Relaxed structures: Pb(111) on HfN(001) (rock salt structure)

The metal film is strained to fit the substrate, and the learned potential PET-MAD placed it. DFT then relaxed the substrate's upper half and the film's two nearest planes, with the rest of the film rigid.

The strained film alone (36 Pb atoms), relaxed in r2SCAN+rVV10:
36
Lattice="-6.3852 0 0 -3.1926 -15.9631 0 0 0 29.4277" pbc="T T F"
Pb -7.925 -14.466 15.363
Pb -4.696 -12.679 15.406
Pb -7.929 -10.926 15.367
Pb -4.699 -9.136 15.4
Pb -1.546 -7.377 15.381
Pb -4.71 -5.581 15.386
Pb -1.536 -3.814 15.399
Pb -4.722 -2.035 15.37
Pb -1.515 -0.264 15.407
Pb -3.613 -14.449 18.001
Pb -6.826 -12.678 18.004
Pb -3.611 -10.897 18.005
Pb -6.815 -9.134 18.004
Pb -3.612 -7.346 18.012
Pb -6.805 -5.591 18.007
Pb -3.622 -3.799 18.011
Pb -0.419 -2.039 18.006
Pb -3.633 -0.258 18.007
Pb -5.616 -14.455 20.826
Pb -8.809 -12.682 20.826
Pb -5.616 -10.908 20.826
Pb -2.424 -9.134 20.826
Pb -5.616 -7.361 20.826
Pb -2.424 -5.587 20.826
Pb -5.616 -3.813 20.826
Pb -2.424 -2.04 20.826
Pb -5.616 -0.266 20.826
Pb -7.745 -14.455 23.686
Pb -4.552 -12.682 23.686
Pb -7.745 -10.908 23.686
Pb -4.552 -9.134 23.686
Pb -7.745 -7.361 23.686
Pb -4.552 -5.587 23.686
Pb -1.359 -3.813 23.686
Pb -4.552 -2.04 23.686
Pb -1.359 -0.266 23.686

The substrate's slab alone (40 Hf and 40 N atoms), relaxed in r2SCAN+rVV10:
80
Lattice="-6.3852 0 0 -3.1926 -15.9631 0 0 0 29.4277" pbc="T T F"
N -7.982 -14.367 5.5
N -4.789 -14.367 5.5
N -7.982 -11.175 5.5
N -4.789 -11.175 5.5
N -4.789 -7.982 5.5
N -1.596 -7.982 5.5
N -4.789 -4.789 5.5
N -1.596 -4.789 5.5
N -4.789 -1.597 5.5
N -1.596 -1.597 5.5
Hf -6.385 -12.771 5.663
Hf -3.192 -12.771 5.663
Hf -6.385 -9.578 5.663
Hf -3.192 -9.578 5.663
Hf -6.385 -6.386 5.663
Hf -3.192 -6.386 5.663
Hf -6.385 -3.193 5.663
Hf -3.192 -3.193 5.663
Hf -3.193 0 5.663
Hf 0 0 5.663
Hf -7.982 -14.367 7.816
Hf -4.789 -14.367 7.816
N -6.385 -12.771 7.816
N -3.193 -12.771 7.816
Hf -7.982 -11.174 7.816
Hf -4.789 -11.174 7.816
N -6.385 -9.578 7.816
N -3.193 -9.578 7.816
Hf -4.789 -7.982 7.816
Hf -1.596 -7.982 7.816
N -6.385 -6.385 7.816
N -3.193 -6.385 7.816
Hf -4.789 -4.789 7.816
Hf -1.596 -4.789 7.816
N -6.385 -3.193 7.816
N -3.193 -3.193 7.816
Hf -4.789 -1.596 7.816
Hf -1.596 -1.596 7.816
N -3.193 0 7.816
N 0 0 7.816
N -7.982 -14.367 10.099
N -4.789 -14.367 10.099
Hf -6.385 -12.771 10.06
Hf -3.193 -12.771 10.06
N -7.982 -11.174 10.099
N -4.789 -11.174 10.099
Hf -6.385 -9.578 10.06
Hf -3.193 -9.578 10.06
N -4.789 -7.982 10.099
N -1.597 -7.982 10.099
Hf -6.385 -6.385 10.06
Hf -3.193 -6.385 10.06
N -4.789 -4.789 10.099
N -1.597 -4.789 10.099
Hf -6.385 -3.193 10.06
Hf -3.193 -3.193 10.06
N -4.789 -1.596 10.099
N -1.597 -1.596 10.099
Hf -3.193 0 10.06
Hf 0 0 10.06
Hf -7.982 -14.367 12.238
Hf -4.789 -14.367 12.238
Hf -7.982 -11.175 12.238
Hf -4.789 -11.175 12.238
Hf -4.789 -7.982 12.238
Hf -1.596 -7.982 12.238
Hf -4.789 -4.789 12.238
Hf -1.596 -4.789 12.238
Hf -4.789 -1.597 12.238
Hf -1.596 -1.597 12.238
N -6.385 -12.771 12.39
N -3.193 -12.771 12.39
N -6.385 -9.578 12.39
N -3.193 -9.578 12.39
N -6.385 -6.385 12.39
N -3.193 -6.385 12.39
N -6.385 -3.193 12.39
N -3.193 -3.193 12.39
N -3.193 0 12.39
N 0 0 12.39

The strained film alone (36 Pb atoms), relaxed in r2SCAN+rVV10:
36
Lattice="-6.3852 0 0 -3.1926 -15.9631 0 0 0 29.4277" pbc="T T F"
Pb -8.933 -14.455 14.806
Pb -5.741 -12.681 14.806
Pb -2.548 -10.908 14.806
Pb -5.741 -9.134 14.806
Pb -2.548 -7.36 14.806
Pb -5.741 -5.587 14.806
Pb -2.548 -3.813 14.806
Pb -5.741 -2.039 14.806
Pb -2.548 -0.266 14.806
Pb -4.649 -14.444 17.44
Pb -7.841 -12.67 17.44
Pb -4.649 -10.896 17.44
Pb -7.841 -9.123 17.44
Pb -4.649 -7.349 17.44
Pb -1.456 -5.575 17.44
Pb -4.649 -3.802 17.44
Pb -1.456 -2.028 17.44
Pb -4.649 -0.254 17.44
Pb -6.7 -14.453 20.283
Pb -3.507 -12.68 20.283
Pb -6.7 -10.906 20.283
Pb -3.507 -9.132 20.283
Pb -6.7 -7.359 20.283
Pb -3.507 -5.585 20.283
Pb -6.7 -3.811 20.283
Pb -3.507 -2.038 20.283
Pb -0.314 -0.264 20.283
Pb -8.828 -14.453 23.143
Pb -5.635 -12.68 23.143
Pb -2.443 -10.906 23.143
Pb -5.635 -9.132 23.143
Pb -2.443 -7.359 23.143
Pb -5.635 -5.585 23.143
Pb -2.443 -3.811 23.143
Pb -5.635 -2.038 23.143
Pb -2.443 -0.264 23.143
